Relaxed structures from a DFT study of these cases:
- HfCl4 adsorbed on a full inhibitor layer of ethanol (bound by EtOH → C2H5O* + H*; 5.1 per nm²) on bare C54-TiSi2(001)
- the reaction HfCl4 → HfCl3* + Cl* at a full inhibitor layer of ethanol (bound by EtOH → C2H5O* + H*; 5.1 per nm²) on bare C54-TiSi2(001)
- the reaction [C2H5O]* + HfCl4 → Cl* + [C2H5O]HfCl3 at a full inhibitor layer of ethanol (bound by EtOH → C2H5O* + H*; 5.1 per nm²) on bare C54-TiSi2(001)
- HfCl4 adsorbed on a full inhibitor layer of ethanol (bound by EtOH → C2H5O* + H*; 5.1 per nm²), less one molecule per cell, on bare C54-TiSi2(001)
- the reaction HfCl4 → HfCl3* + Cl* at a full inhibitor layer of ethanol (bound by EtOH → C2H5O* + H*; 5.1 per nm²), less one molecule per cell, on bare C54-TiSi2(001)

They can include metastable forms and reference structures, such as a clean host or a free molecule. Learned potentials proposed many of the starting structures, and made any amorphous part.

A slab (C16Cl4H48HfO8Si64Ti32), relaxed in r2SCAN+rVV10 with the first 48 atoms held:
173
Lattice="12.5473 0 0 -1.763 12.492 0 0 0 30" pbc="T T F"
Si 4.962 0.254 6
Ti 2.242 0.781 6
Si 12.07 1.307 6
Si 9.447 1.816 6
Ti 6.727 2.342 6
Si 4.008 2.869 6
Si 1.384 3.377 6
Ti 11.212 3.904 6
Si 8.493 4.43 6
Si 5.869 4.939 6
Ti 3.15 5.465 6
Si 0.43 5.992 6
Si 10.354 6.5 6
Ti 7.634 7.027 6
Si 4.915 7.553 6
Si 2.292 8.062 6
Ti -0.428 8.588 6
Si 9.4 9.115 6
Si 6.776 9.623 6
Ti 4.057 10.15 6
Si 1.338 10.676 6
Si -1.286 11.184 6
Ti 8.542 11.711 6
Si 5.822 12.238 6
Ti 0 0 8.127
Si 9.828 0.527 8.127
Si 7.204 1.035 8.127
Ti 4.485 1.562 8.127
Si 1.765 2.088 8.127
Si 11.689 2.596 8.127
Ti 8.97 3.123 8.127
Si 6.25 3.65 8.127
Si 3.627 4.158 8.127
Ti 0.907 4.684 8.127
Si 10.735 5.211 8.127
Si 8.112 5.719 8.127
Ti 5.392 6.246 8.127
Si 2.673 6.773 8.127
Si 0.049 7.281 8.127
Ti 9.877 7.808 8.127
Si 7.158 8.334 8.127
Si 4.534 8.842 8.127
Ti 1.815 9.369 8.127
Si -0.905 9.896 8.127
Si 9.019 10.404 8.127
Ti 6.299 10.931 8.127
Si 3.58 11.457 8.127
Si 0.956 11.965 8.127
Si 0.91 8.315 10.249
Ti 8.106 9.36 10.245
Si 9.853 11.447 10.25
Si 7.222 11.977 10.24
Ti 4.526 12.483 10.238
Si 3.602 0.521 10.31
Si 0.926 1.052 10.271
Ti 10.749 1.581 10.314
Si 7.996 2.06 10.261
Si 5.373 2.613 10.296
Ti 2.679 3.151 10.31
Si -0.04 3.647 10.26
Si 9.929 4.186 10.269
Ti 7.18 4.652 10.328
Si 4.451 5.202 10.29
Si 1.85 5.72 10.275
Ti 11.657 6.274 10.316
Si 8.937 6.749 10.254
Si 6.317 7.278 10.262
Ti 3.622 7.77 10.336
Si 10.799 8.869 10.28
Si 5.408 9.863 10.267
Si 2.732 10.397 10.272
Ti 0.028 10.962 10.335
Si 11.316 0.162 12.288
Si 5.995 1.349 12.327
Si 2.962 1.723 12.336
Si -0.384 4.838 12.301
Si 6.629 6.101 12.311
Si 8.612 7.961 12.295
Si 3.077 9.187 12.318
Si 0.405 9.454 12.292
Si 7.598 10.763 12.271
Si 5.007 11.097 12.288
Si 10.24 2.939 12.475
Si 7.678 3.296 12.503
Si 2.246 4.51 12.489
Si 11.168 7.592 12.522
Ti 8.553 0.706 12.58
Ti 0.402 2.315 12.623
Ti 9.401 5.476 12.578
Si 4.062 6.407 12.551
Ti 1.35 7.028 12.606
Ti 5.903 8.637 12.592
Ti 10.252 10.12 12.596
Ti 2.377 11.675 12.625
Si -0.448 12.283 12.555
Ti 4.922 3.874 12.651
H 5.257 0.66 13.494
H 3.814 2.324 13.462
H 10.319 2.608 13.946
H 2.188 4.02 13.914
H 7.498 3.588 13.97
H 4 6.81 13.998
H 11.258 7.234 13.978
H -0.411 11.867 13.995
O 8.497 0.705 14.369
O 0.311 2.243 14.418
O 9.315 5.415 14.371
O 1.301 6.998 14.396
O 5.865 8.802 14.39
O 10.036 10.066 14.388
O 2.139 11.459 14.413
O 4.917 4.093 14.453
H 11.069 0.406 15.226
H 8.368 9.189 15.168
H 0.578 10.382 15.185
H 6.8 5.777 15.259
H 4.919 10.338 15.343
H -0.657 5.441 15.385
H 3.538 5.122 15.541
C 9.261 9.733 15.506
C 1.543 10.812 15.499
H 6.576 2.131 15.605
H 2.856 2.714 15.574
C 5.46 9.409 15.582
C 8.344 0.906 15.738
C -0.196 2.069 15.707
C 4.288 4.33 15.682
H 0.918 4.716 15.732
C 8.848 5.249 15.672
C 0.923 6.871 15.733
H 7.824 7.146 15.705
H 6.247 0.398 15.756
H 8.619 4.182 15.828
H 3.696 8.201 15.806
H 2.185 9.974 15.804
H -1.638 12.423 15.791
C 11.865 0.651 15.933
H 11.525 2.781 15.85
C 7.614 6.097 15.915
H 8.998 1.737 16.04
C 0.247 5.537 15.992
H 0.251 7.703 15.984
H 10.366 7.961 16.023
H 8.918 10.663 15.98
C 6.901 1.207 16.091
C 3.636 3.08 16.245
H 6.352 9.689 16.159
H 8.693 0.007 16.266
H 2.48 0.126 16.322
H 0.588 2.33 16.431
H 4.37 2.285 16.384
H 5.04 4.715 16.384
H 9.653 5.521 16.371
H 1.82 6.971 16.36
C 4.578 8.474 16.388
C 10.052 8.896 16.491
H 5.117 7.558 16.637
C 1.334 11.778 16.648
H 10.941 9.436 16.824
H 11.473 0.546 16.948
H -0.027 5.448 17.047
H 7.28 6.008 16.952
H 2.289 12.173 16.999
H 6.792 1.323 17.172
H 3.181 3.307 17.213
H 4.255 8.958 17.314
H 9.439 8.66 17.364
H 0.834 11.279 17.482
Cl 10.104 2.743 18.582
Cl 6.507 3.827 18.88
Cl 9.298 6.322 19.408
Hf 8.641 4.134 19.687
Cl 8.672 3.621 21.928

A slab (C16Cl4H48HfO8Si64Ti32), relaxed in r2SCAN+rVV10 with the first 48 atoms held:
173
Lattice="12.5473 0 0 -1.763 12.492 0 0 0 30" pbc="T T F"
Si 4.962 0.254 6
Ti 2.242 0.781 6
Si 12.07 1.307 6
Si 9.447 1.816 6
Ti 6.727 2.342 6
Si 4.008 2.869 6
Si 1.384 3.377 6
Ti 11.212 3.904 6
Si 8.493 4.43 6
Si 5.869 4.939 6
Ti 3.15 5.465 6
Si 0.43 5.992 6
Si 10.354 6.5 6
Ti 7.634 7.027 6
Si 4.915 7.553 6
Si 2.292 8.062 6
Ti -0.428 8.588 6
Si 9.4 9.115 6
Si 6.776 9.623 6
Ti 4.057 10.15 6
Si 1.338 10.676 6
Si -1.286 11.184 6
Ti 8.542 11.711 6
Si 5.822 12.238 6
Ti 0 0 8.127
Si 9.828 0.527 8.127
Si 7.204 1.035 8.127
Ti 4.485 1.562 8.127
Si 1.765 2.088 8.127
Si 11.689 2.596 8.127
Ti 8.97 3.123 8.127
Si 6.25 3.65 8.127
Si 3.627 4.158 8.127
Ti 0.907 4.684 8.127
Si 10.735 5.211 8.127
Si 8.112 5.719 8.127
Ti 5.392 6.246 8.127
Si 2.673 6.773 8.127
Si 0.049 7.281 8.127
Ti 9.877 7.808 8.127
Si 7.158 8.334 8.127
Si 4.534 8.842 8.127
Ti 1.815 9.369 8.127
Si -0.905 9.896 8.127
Si 9.019 10.404 8.127
Ti 6.299 10.931 8.127
Si 3.58 11.457 8.127
Si 0.956 11.965 8.127
Si 8.928 6.771 10.25
Ti 8.094 9.364 10.246
Si 9.855 11.443 10.247
Ti 4.525 12.489 10.244
Si 3.597 0.511 10.291
Si 0.928 1.053 10.283
Ti 10.765 1.566 10.288
Si 8.039 2.056 10.287
Si 5.385 2.6 10.286
Ti 2.687 3.134 10.266
Si -0.029 3.663 10.258
Si 9.886 4.197 10.269
Ti 7.163 4.664 10.317
Si 4.447 5.203 10.278
Si 1.823 5.729 10.273
Ti 11.638 6.281 10.301
Si 6.304 7.29 10.273
Si 0.896 8.324 10.25
Si 10.791 8.871 10.287
Si 5.395 9.874 10.262
Si 2.724 10.401 10.274
Si 7.213 11.982 10.257
Ti 3.611 7.773 10.35
Ti 0.021 10.966 10.362
Si 11.331 0.144 12.292
Si 5.985 1.313 12.346
Si 2.971 1.721 12.311
Si 10.383 2.974 12.347
Si -0.407 4.891 12.293
Si 6.631 6.111 12.322
Si 8.604 7.964 12.304
Si 3.068 9.197 12.323
Si 0.425 9.446 12.31
Si 7.598 10.759 12.283
Si 5.014 11.105 12.292
Si 7.514 3.287 12.437
Si 2.265 4.469 12.4
Si 11.164 7.582 12.512
Ti 8.601 0.716 12.606
Ti 0.444 2.387 12.635
Ti 4.882 3.857 12.619
Ti 9.375 5.488 12.561
Si 4.094 6.417 12.563
Ti 1.34 6.996 12.607
Ti 5.881 8.639 12.594
Ti 10.254 10.108 12.596
Ti 2.376 11.686 12.619
Si -0.457 12.307 12.606
H 3.801 2.375 13.435
H 5.301 0.677 13.565
H 9.897 2.513 13.701
H 1.838 3.643 13.653
H 7.777 3.531 13.887
H 3.983 6.781 14.015
H 11.318 7.199 13.958
H -0.362 11.988 14.071
O 8.597 0.515 14.409
O 0.044 2.171 14.392
O 5.18 3.92 14.399
O 9.379 5.34 14.353
O 1.452 6.802 14.397
O 5.861 8.616 14.393
O 10.33 9.946 14.389
O 2.199 11.457 14.42
H 11.88 0.428 15.188
H 0.713 10.292 15.199
H 7.347 11.197 15.211
H 2.348 9.641 15.333
H 4.861 11.398 15.291
H 2.805 5.666 15.413
C 1.758 10.567 15.407
C 12.036 1.481 15.474
H 9.145 3.686 15.51
H 11.565 4.3 15.459
C 1.796 6.085 15.548
C 6.875 12.147 15.51
H 4.408 1.588 15.576
C 9.466 4.735 15.606
H 5.346 7.091 15.638
H 7.836 7.356 15.619
H -0.915 8.891 15.551
C 10.626 9.332 15.611
H 11.046 1.906 15.693
H 6.471 2.997 15.668
C 5.477 3.468 15.687
H 1.104 5.24 15.658
C 5.818 8.085 15.682
H 9.925 8.503 15.77
C 5.481 11.886 16.047
C 10.882 4.81 16.142
C 4.435 2.488 16.195
H 3.441 2.943 16.182
H 11.2 5.851 16.235
H 9.276 0.108 16.281
H 6.754 0.333 16.323
H 8.762 5.229 16.289
C 7.214 7.984 16.262
H 5.182 8.727 16.307
H 7.673 8.974 16.326
H 5.542 4.341 16.353
H 1.375 1.156 16.452
H -1.26 11.127 16.601
C 0.395 1.579 16.685
H 2.499 7.77 16.697
C 10.551 10.334 16.745
C 1.756 6.974 16.776
H 9.559 10.79 16.788
C 1.875 11.17 16.791
H 0.771 7.431 16.889
H 5.524 11.229 16.921
H 1.277 12.081 16.865
H 0.532 2.622 16.977
H 2.911 11.424 17.015
H 10.946 4.333 17.123
H 4.669 2.19 17.221
H 7.185 7.547 17.264
H -0.032 1.031 17.529
H 1.519 10.461 17.543
H 1.972 6.388 17.673
H 10.749 9.844 17.701
Cl 8.406 2.395 18.072
Cl 7.618 11.37 19.137
Cl 5.81 0.11 19.585
Hf 8.036 0.697 19.584
Cl 8.569 1.477 21.679

A slab (C16H48O8Si64Ti32), relaxed in r2SCAN+rVV10 with the first 48 atoms held:
168
Lattice="12.5473 0 0 -1.763 12.492 0 0 0 25" pbc="T T F"
Si 4.962 0.254 6
Ti 2.242 0.781 6
Si 12.07 1.307 6
Si 9.447 1.816 6
Ti 6.727 2.342 6
Si 4.008 2.869 6
Si 1.384 3.377 6
Ti 11.212 3.904 6
Si 8.493 4.43 6
Si 5.869 4.939 6
Ti 3.15 5.465 6
Si 0.43 5.992 6
Si 10.354 6.5 6
Ti 7.634 7.027 6
Si 4.915 7.553 6
Si 2.292 8.062 6
Ti -0.428 8.588 6
Si 9.4 9.115 6
Si 6.776 9.623 6
Ti 4.057 10.15 6
Si 1.338 10.676 6
Si -1.286 11.184 6
Ti 8.542 11.711 6
Si 5.822 12.238 6
Ti 0 0 8.127
Si 9.828 0.527 8.127
Si 7.204 1.035 8.127
Ti 4.485 1.562 8.127
Si 1.765 2.088 8.127
Si 11.689 2.596 8.127
Ti 8.97 3.123 8.127
Si 6.25 3.65 8.127
Si 3.627 4.158 8.127
Ti 0.907 4.684 8.127
Si 10.735 5.211 8.127
Si 8.112 5.719 8.127
Ti 5.392 6.246 8.127
Si 2.673 6.773 8.127
Si 0.049 7.281 8.127
Ti 9.877 7.808 8.127
Si 7.158 8.334 8.127
Si 4.534 8.842 8.127
Ti 1.815 9.369 8.127
Si -0.905 9.896 8.127
Si 9.019 10.404 8.127
Ti 6.299 10.931 8.127
Si 3.58 11.457 8.127
Si 0.956 11.965 8.127
Ti 8.096 9.367 10.243
Si 7.218 11.983 10.247
Ti 4.524 12.49 10.236
Si 3.602 0.511 10.306
Si 0.933 1.055 10.273
Ti 10.754 1.584 10.319
Si 8.004 2.061 10.267
Si 5.376 2.608 10.284
Ti 2.685 3.136 10.269
Si -0.021 3.649 10.269
Si 9.93 4.189 10.267
Ti 7.173 4.66 10.334
Si 4.459 5.201 10.29
Si 1.83 5.723 10.258
Ti 11.642 6.288 10.305
Si 8.928 6.763 10.255
Si 6.311 7.283 10.269
Ti 3.611 7.779 10.345
Si 0.904 8.321 10.253
Si 10.794 8.873 10.277
Si 5.401 9.873 10.271
Si 2.73 10.402 10.266
Si 9.85 11.453 10.254
Ti 0.018 10.97 10.355
Si 11.321 0.157 12.301
Si 5.996 1.363 12.318
Si 2.979 1.733 12.328
Si -0.445 4.875 12.29
Si 6.634 6.116 12.329
Si 8.609 7.978 12.3
Si 3.065 9.201 12.319
Si 0.413 9.453 12.3
Si 7.598 10.766 12.282
Si 5.009 11.119 12.292
Si 2.273 4.491 12.387
Si 10.254 2.949 12.464
Si 7.664 3.304 12.494
Si 11.169 7.6 12.519
Ti 8.559 0.717 12.596
Ti 0.468 2.398 12.641
Ti 4.903 3.89 12.619
Ti 9.389 5.488 12.569
Si 4.087 6.434 12.559
Ti 1.354 7.023 12.594
Ti 5.894 8.656 12.595
Ti 10.258 10.123 12.589
Ti 2.392 11.704 12.641
Si -0.465 12.305 12.588
H 5.248 0.669 13.482
H 3.8 2.379 13.455
H 1.803 3.64 13.612
H 10.243 2.63 13.932
H 7.574 3.591 13.969
H 3.937 6.82 14.003
H 11.242 7.247 13.976
H -0.413 11.96 14.045
O 8.486 0.782 14.394
O 0.15 2.284 14.423
O 5.021 4.106 14.41
O 9.326 5.436 14.355
O 1.287 7.115 14.39
O 5.763 8.836 14.394
O 10.257 10.126 14.381
O 2.09 11.57 14.414
H 4.227 9.957 15.142
H 6.304 2.043 15.364
H 0.222 8.547 15.374
H 2.36 1.089 15.452
H 11.606 3.647 15.468
H 5.502 5.772 15.479
H 7.752 7.248 15.514
C 5.184 9.526 15.47
H 8.233 11.434 15.465
C -0.132 2.918 15.633
C 5.084 4.766 15.637
H 3.029 5.409 15.625
C 0.891 7.701 15.595
C 8.3 1.294 15.679
H 8.758 2.294 15.726
C 8.948 5.464 15.694
H 5.84 10.365 15.744
C 10.146 10.492 15.721
C 1.715 11.757 15.742
H 4.073 1.339 15.826
H 8.092 4.785 15.828
H 6.374 0.372 15.949
H 0.818 11.15 15.939
H 10.706 11.426 15.873
C 6.829 1.362 16.037
H 0.754 3.484 15.956
H -0.679 6.281 15.958
H 9.438 7.541 15.961
H 8.144 9.737 15.956
C 3.198 0.726 16.05
C 8.586 6.876 16.114
H 1.781 8.106 16.097
C 8.69 10.672 16.101
H 11.15 1.326 16.326
H 5.775 4.218 16.292
C 3.708 4.85 16.273
H 9.774 5.075 16.306
H 10.618 9.716 16.341
H 8.834 0.653 16.392
H 3.3 3.847 16.42
H 4.307 7.779 16.366
H 2.517 11.373 16.389
C 0.185 6.694 16.483
C 12.004 1.905 16.684
H 0.855 5.873 16.745
C 4.965 8.603 16.652
H 0.276 1.215 16.894
H 5.911 8.184 17
H 2.952 0.846 17.109
H 6.702 1.715 17.064
H 8.598 10.978 17.146
H 3.764 5.35 17.243
H 8.301 6.902 17.169
H -0.159 7.172 17.404
H 4.501 9.149 17.477
H 11.723 2.407 17.613

A slab (C16H48O8Si64Ti32), relaxed in r2SCAN+rVV10 with the first 48 atoms held:
168
Lattice="12.5473 0 0 -1.763 12.492 0 0 0 25" pbc="T T F"
Si 4.962 0.254 6
Ti 2.242 0.781 6
Si 12.07 1.307 6
Si 9.447 1.816 6
Ti 6.727 2.342 6
Si 4.008 2.869 6
Si 1.384 3.377 6
Ti 11.212 3.904 6
Si 8.493 4.43 6
Si 5.869 4.939 6
Ti 3.15 5.465 6
Si 0.43 5.992 6
Si 10.354 6.5 6
Ti 7.634 7.027 6
Si 4.915 7.553 6
Si 2.292 8.062 6
Ti -0.428 8.588 6
Si 9.4 9.115 6
Si 6.776 9.623 6
Ti 4.057 10.15 6
Si 1.338 10.676 6
Si -1.286 11.184 6
Ti 8.542 11.711 6
Si 5.822 12.238 6
Ti 0 0 8.127
Si 9.828 0.527 8.127
Si 7.204 1.035 8.127
Ti 4.485 1.562 8.127
Si 1.765 2.088 8.127
Si 11.689 2.596 8.127
Ti 8.97 3.123 8.127
Si 6.25 3.65 8.127
Si 3.627 4.158 8.127
Ti 0.907 4.684 8.127
Si 10.735 5.211 8.127
Si 8.112 5.719 8.127
Ti 5.392 6.246 8.127
Si 2.673 6.773 8.127
Si 0.049 7.281 8.127
Ti 9.877 7.808 8.127
Si 7.158 8.334 8.127
Si 4.534 8.842 8.127
Ti 1.815 9.369 8.127
Si -0.905 9.896 8.127
Si 9.019 10.404 8.127
Ti 6.299 10.931 8.127
Si 3.58 11.457 8.127
Si 0.956 11.965 8.127
Si 0.91 8.314 10.247
Ti 8.104 9.361 10.246
Si 9.851 11.447 10.248
Si 7.219 11.979 10.243
Ti 4.523 12.484 10.239
Si 3.599 0.523 10.308
Si 0.924 1.052 10.271
Ti 10.749 1.581 10.313
Si 7.995 2.061 10.262
Si 5.372 2.613 10.296
Ti 2.678 3.152 10.307
Si -0.04 3.646 10.262
Si 9.93 4.187 10.268
Ti 7.18 4.653 10.328
Si 4.454 5.202 10.292
Si 1.85 5.722 10.272
Ti 11.658 6.273 10.314
Si 8.937 6.75 10.254
Si 6.317 7.277 10.262
Ti 3.621 7.771 10.338
Si 10.797 8.869 10.279
Si 5.407 9.865 10.268
Si 2.731 10.399 10.271
Ti 0.027 10.961 10.335
Si 11.31 0.16 12.288
Si 5.991 1.348 12.329
Si 2.951 1.721 12.334
Si -0.379 4.838 12.303
Si 6.625 6.098 12.313
Si 8.612 7.962 12.295
Si 3.077 9.189 12.318
Si 0.408 9.451 12.289
Si 7.598 10.765 12.273
Si 5.007 11.1 12.291
Si 10.24 2.942 12.472
Si 7.675 3.298 12.502
Si 2.246 4.51 12.489
Si 11.169 7.593 12.519
Ti 8.548 0.707 12.584
Ti 0.391 2.31 12.624
Ti 9.4 5.478 12.578
Si 4.057 6.405 12.555
Ti 1.35 7.027 12.6
Ti 5.905 8.637 12.59
Ti 10.254 10.118 12.594
Ti 2.375 11.676 12.624
Si -0.451 12.282 12.553
Ti 4.912 3.867 12.658
H 5.251 0.655 13.493
H 3.81 2.322 13.455
H 10.319 2.609 13.942
H 2.219 4.055 13.924
H 7.498 3.59 13.968
H 3.998 6.794 14.008
H 11.265 7.233 13.974
H -0.415 11.864 13.992
O 8.497 0.708 14.374
O 0.313 2.246 14.421
O 9.324 5.415 14.368
O 1.316 7.001 14.39
O 5.872 8.802 14.388
O 10.047 10.054 14.388
O 2.133 11.454 14.413
O 4.923 4.068 14.46
H 0.568 10.354 15.148
H 11.065 0.409 15.233
H 8.421 9.103 15.169
H 6.827 5.678 15.341
H 4.939 10.351 15.333
H -0.63 5.464 15.405
H 2.802 2.693 15.518
C 9.291 9.684 15.507
C 1.538 10.763 15.474
H 6.588 2.121 15.618
H 3.582 5.062 15.62
C 5.486 9.427 15.577
H 6.215 0.394 15.72
C 8.323 0.853 15.748
C -0.196 2.072 15.71
C 4.307 4.239 15.706
H 0.934 4.692 15.688
C 8.901 5.195 15.678
C 0.994 6.844 15.738
H 2.176 9.909 15.738
H 8.709 4.119 15.806
H 7.824 7.059 15.808
H 3.733 8.214 15.841
H -1.645 12.425 15.805
C 11.86 0.656 15.941
H 11.527 2.787 15.853
C 0.293 5.523 15.987
C 7.65 5.997 15.985
H 0.359 7.687 16.043
H 10.471 7.958 16.009
H 8.91 10.597 15.986
C 6.882 1.179 16.087
H 8.993 1.652 16.099
H 6.387 9.716 16.135
H 4.321 2.143 16.236
C 3.617 2.975 16.187
H 6.875 12.415 16.241
H 1.92 6.9 16.327
H 2.486 0.042 16.383
H 0.588 2.33 16.434
H 5.072 4.551 16.428
H 9.716 5.47 16.362
C 4.619 8.502 16.409
C 10.12 8.876 16.485
H 5.166 7.593 16.669
C 1.342 11.68 16.665
H 10.987 9.451 16.818
H 11.464 0.561 16.956
H 0.047 5.417 17.047
H 7.357 5.859 17.03
H 2.302 12.058 17.023
H 6.757 1.266 17.17
H 3.204 3.139 17.186
H 4.303 9.002 17.329
H 9.521 8.609 17.359
H 0.851 11.145 17.482

A slab (C16Cl4H48HfO8Si64Ti32), relaxed in r2SCAN+rVV10 with the first 48 atoms held:
173
Lattice="12.5473 0 0 -1.763 12.492 0 0 0 30" pbc="T T F"
Si 4.962 0.254 6
Ti 2.242 0.781 6
Si 12.07 1.307 6
Si 9.447 1.816 6
Ti 6.727 2.342 6
Si 4.008 2.869 6
Si 1.384 3.377 6
Ti 11.212 3.904 6
Si 8.493 4.43 6
Si 5.869 4.939 6
Ti 3.15 5.465 6
Si 0.43 5.992 6
Si 10.354 6.5 6
Ti 7.634 7.027 6
Si 4.915 7.553 6
Si 2.292 8.062 6
Ti -0.428 8.588 6
Si 9.4 9.115 6
Si 6.776 9.623 6
Ti 4.057 10.15 6
Si 1.338 10.676 6
Si -1.286 11.184 6
Ti 8.542 11.711 6
Si 5.822 12.238 6
Ti 0 0 8.127
Si 9.828 0.527 8.127
Si 7.204 1.035 8.127
Ti 4.485 1.562 8.127
Si 1.765 2.088 8.127
Si 11.689 2.596 8.127
Ti 8.97 3.123 8.127
Si 6.25 3.65 8.127
Si 3.627 4.158 8.127
Ti 0.907 4.684 8.127
Si 10.735 5.211 8.127
Si 8.112 5.719 8.127
Ti 5.392 6.246 8.127
Si 2.673 6.773 8.127
Si 0.049 7.281 8.127
Ti 9.877 7.808 8.127
Si 7.158 8.334 8.127
Si 4.534 8.842 8.127
Ti 1.815 9.369 8.127
Si -0.905 9.896 8.127
Si 9.019 10.404 8.127
Ti 6.299 10.931 8.127
Si 3.58 11.457 8.127
Si 0.956 11.965 8.127
Ti 6.276 0.01 10.241
Ti 2.705 3.087 10.228
Si 4.47 5.187 10.238
Si 10.774 8.892 10.241
Ti 8.065 9.392 10.188
Si 9.854 11.437 10.245
Si 3.597 0.506 10.297
Si 0.93 1.022 10.277
Si 8.006 2.069 10.266
Si 5.401 2.602 10.291
Si -0.038 3.639 10.275
Si 9.92 4.208 10.284
Si 1.826 5.752 10.293
Ti 11.652 6.247 10.277
Si 8.95 6.783 10.281
Si 6.29 7.309 10.253
Ti 3.592 7.787 10.296
Si 0.857 8.308 10.278
Si 5.384 9.911 10.29
Si 2.747 10.431 10.285
Si 7.237 11.975 10.259
Ti 10.76 1.605 10.37
Ti 7.171 4.671 10.373
Ti 0.034 10.928 10.393
Si 2.08 4.309 12.225
Si 11.333 0.103 12.297
Si 6.028 1.35 12.33
Si 2.993 1.728 12.328
Si 6.741 6.206 12.33
Si 11.16 7.63 12.316
Si 8.522 8.117 12.277
Si 3.086 9.162 12.283
Si 7.603 10.705 12.299
Si 5.056 11.198 12.348
Si -0.571 4.905 12.418
Si 4.304 6.539 12.371
Si 0.393 9.419 12.42
Si 7.704 3.254 12.532
Ti 4.857 3.92 12.544
Ti 5.861 8.673 12.537
Ti 8.606 0.728 12.571
Si 10.246 3.02 12.565
Ti 1.345 7.041 12.595
Ti 10.224 10.088 12.623
Ti 2.446 11.738 12.566
Si -0.47 12.256 12.573
Ti 0.434 2.33 12.672
Ti 9.387 5.594 12.666
H 3.357 4.971 12.93
H 3.795 2.497 13.417
H 5.191 0.707 13.479
H 1.634 3.586 13.53
H 10.694 6.907 13.594
O 0.195 5.678 13.822
H 10.361 2.743 14.033
H 7.579 3.466 14.002
H -0.338 11.85 14.007
O 8.895 0.71 14.326
O 5.175 4.035 14.345
O 9.008 5.512 14.436
Cl 3.215 6.889 14.447
O 10.237 9.903 14.42
O 0.276 2.093 14.482
O 5.575 8.763 14.527
Cl 0.728 8.93 14.633
O 2.448 11.383 14.581
H 7.409 7.945 14.9
Hf 3.752 9.771 14.877
H 2.964 0.449 15.04
H 10.704 0.831 15.229
H 11.751 4.556 15.214
C -0.318 5.539 15.169
H 11.447 6.29 15.306
C 6.73 8.649 15.388
H 7.22 9.628 15.421
C 9.661 0.623 15.494
H 4.293 2.583 15.475
C 5.123 3.302 15.535
H 6.05 2.712 15.624
H 7.945 4.273 15.648
C 8.304 5.31 15.626
H 7.408 5.944 15.614
H 10.951 8.392 15.585
H 9.202 8.59 15.579
C 10.148 9.139 15.591
C 1.657 12.095 15.56
H 1.893 2.383 15.704
C 0.807 2.212 15.774
H 0.853 11.415 15.86
Cl 5.219 11.364 15.894
H 7.837 12.085 15.865
H 1.585 5.005 16.042
H 0.764 0.081 16.072
H 9.286 2.624 16.182
C 0.754 5.688 16.218
H 0.377 3.097 16.256
H 1.142 6.704 16.264
H 5.017 0.724 16.499
C 9.17 1.601 16.542
C 0.516 0.988 16.621
H 4.04 4.807 16.638
C 4.94 4.198 16.744
H 5.782 7.25 16.727
C 4.174 0.094 16.774
H 8.117 1.42 16.764
C 6.375 8.166 16.773
C 10.257 9.992 16.836
H 9.496 10.773 16.842
H 12.01 0.939 16.894
H 5.791 4.868 16.867
H 9.998 4.914 16.907
C 9.146 5.594 16.854
H 9.52 6.619 16.851
H -1.307 10.462 16.894
Cl 2.997 9.024 17.021
H 0.315 5.452 17.192
H 7.297 7.957 17.321
H 5.81 8.916 17.325
H 3.474 0.688 17.369
H 2.777 11.768 17.39
H 1.101 1.018 17.542
H 9.741 1.488 17.467
H 4.848 3.59 17.648
H 10.125 9.371 17.725
H 8.541 5.45 17.753
